Relaxed surfaces of Ba3B2O6 (R-3c)

Miller indices refer to the conventional cell with roughly a = 9.6 Å, c = 13.5 Å. A slab's termination, or an adsorbate's site, needn't be the most stable one. Unless it was free, the lattice is the bulk crystal's, which may come from another functional.

A (0001) slab (12 B, 18 Ba and 36 O atoms), relaxed in r2SCAN:
66
Lattice="9.5182 0 0 -4.7591 8.243 0 0 0 27.8911" pbc="T T F"
B 0 0 8.196
O 1.387 0.112 8.198
O 8.728 1.145 8.198
O 4.162 6.986 8.198
Ba 1.266 2.734 8.295
Ba -3.025 5.779 8.295
Ba 1.758 7.973 8.295
O -0.762 4.341 8.821
O 1.381 5.412 8.821
B 0 5.495 8.849
O -0.619 6.733 8.821
O 5.409 1.52 9.833
B 4.759 2.748 9.826
O 3.371 2.799 9.833
O 5.497 3.925 9.833
Ba 3.108 0.2 10.549
Ba 7.791 2.591 10.549
Ba 3.379 5.451 10.549
B 0 0 11.136
O 0.621 1.247 11.133
O -3.99 7.082 11.133
O 3.369 8.157 11.133
O -0.672 4.276 12.437
B 0 5.495 12.424
O 1.392 5.523 12.437
O -0.72 6.687 12.437
Ba 1.604 2.879 12.908
Ba -3.068 5.415 12.908
Ba 1.464 8.193 12.908
O 4.019 1.569 13.057
B 4.759 2.748 13.058
O 6.15 2.696 13.057
O 4.108 3.978 13.057
B 0 0 14.833
O 8.127 0.052 14.834
O 0.74 1.179 14.834
O 5.41 7.012 14.834
Ba -1.464 2.798 14.983
Ba 3.068 5.576 14.983
Ba -1.604 8.112 14.983
O 0.72 4.304 15.454
O -1.392 5.468 15.454
B 0 5.495 15.467
O 0.672 6.715 15.454
O 4.138 1.501 16.758
B 4.759 2.748 16.755
O 6.149 2.833 16.758
O 3.99 3.909 16.758
Ba 6.487 0.156 17.342
Ba 1.651 2.547 17.342
Ba 6.14 5.539 17.342
B 0 0 18.065
O -0.65 1.228 18.058
O 4.021 7.066 18.058
O -3.371 8.192 18.058
B 0 5.495 19.042
O 0.619 4.258 19.07
O -1.381 5.578 19.07
O 0.762 6.65 19.07
Ba 3.493 0.014 19.596
Ba 7.76 3.018 19.596
Ba 3.025 5.211 19.596
O 5.549 1.603 19.693
O 3.372 2.636 19.693
B 4.759 2.748 19.695
O 5.356 4.005 19.693

A (10-14) slab (16 B, 24 Ba and 48 O atoms), relaxed in r2SCAN with the first 42 atoms held:
88
Lattice="9.5182 0 0 0 11.8781 0 0 0 28.3052" pbc="T T F"
O 0.738 0.861 11.999
O 8.781 6.8 11.999
Ba 6.419 5.435 12.117
Ba 3.099 11.374 12.117
O 4.106 3.993 12.266
O 5.412 9.932 12.266
O 1.391 5.753 12.428
O 8.127 11.692 12.428
B 0 5.71 12.452
B 0 11.649 12.452
B 4.759 2.853 12.727
B 4.759 8.792 12.727
O 6.15 2.81 12.751
O 3.368 8.75 12.751
O 8.865 4.571 12.913
O 0.653 10.51 12.913
Ba 1.66 3.128 13.062
Ba 7.858 9.067 13.062
O 4.021 1.763 13.18
O 5.497 7.703 13.18
Ba 6.199 0.468 14.153
Ba 3.319 6.407 14.153
O 5.497 5.112 15.125
O 4.021 11.051 15.125
Ba 7.858 3.747 15.243
Ba 1.66 9.686 15.243
O 0.653 2.305 15.393
O 8.865 8.244 15.393
B 4.759 4.022 15.578
O 3.368 4.065 15.554
B 4.759 9.961 15.578
O 6.15 10.004 15.554
O 8.127 1.122 15.877
B 0 1.165 15.853
B 0 7.104 15.853
O 1.391 7.061 15.877
O 5.412 2.883 16.039
O 4.106 8.822 16.039
Ba 3.099 1.44 16.189
Ba 6.419 7.379 16.189
O 0.738 0.075 16.306
O 8.781 6.014 16.306
Ba 6.11 3.843 8.054
O 3.939 2.649 8.773
Ba 1.609 1.04 9.029
O 0.632 5.576 9.13
O 5.761 8.287 9.069
Ba 8.044 7.099 9.242
B 4.67 1.592 9.325
O 6.055 1.652 9.272
O 8.773 11.699 9.321
O 8.122 4.337 9.418
O 5.559 5.923 9.416
B 4.945 7.233 9.385
B 0.001 4.415 9.495
O 3.63 7.312 9.711
B 9.435 10.56 9.747
O 1.3 10.538 9.828
Ba 6.304 10.707 9.838
O 4.04 0.495 9.857
O 0.709 3.316 9.968
Ba 2.963 4.837 10.025
O 8.708 9.414 10.096
Ba 1.579 8.192 10.944
Ba 8.056 2.038 10.976
Ba 1.462 4.837 17.329
Ba 7.939 10.561 17.361
O 0.81 9.34 18.209
Ba 6.555 2.038 18.28
O 8.81 3.56 18.337
O 5.478 6.38 18.448
Ba 3.214 8.047 18.467
O 8.219 8.216 18.477
B 0.083 8.194 18.558
O 5.889 11.441 18.594
B -0.001 2.46 18.81
O 3.959 0.952 18.889
O 1.396 2.539 18.887
B 4.573 11.521 18.92
O 3.463 5.223 19.033
B 4.848 5.283 18.98
O 0.746 7.055 18.984
Ba 1.475 11.655 19.063
O 8.886 1.299 19.175
O 3.758 10.467 19.236
Ba 7.909 5.836 19.277
O 5.579 4.226 19.533
Ba 3.408 3.032 20.252
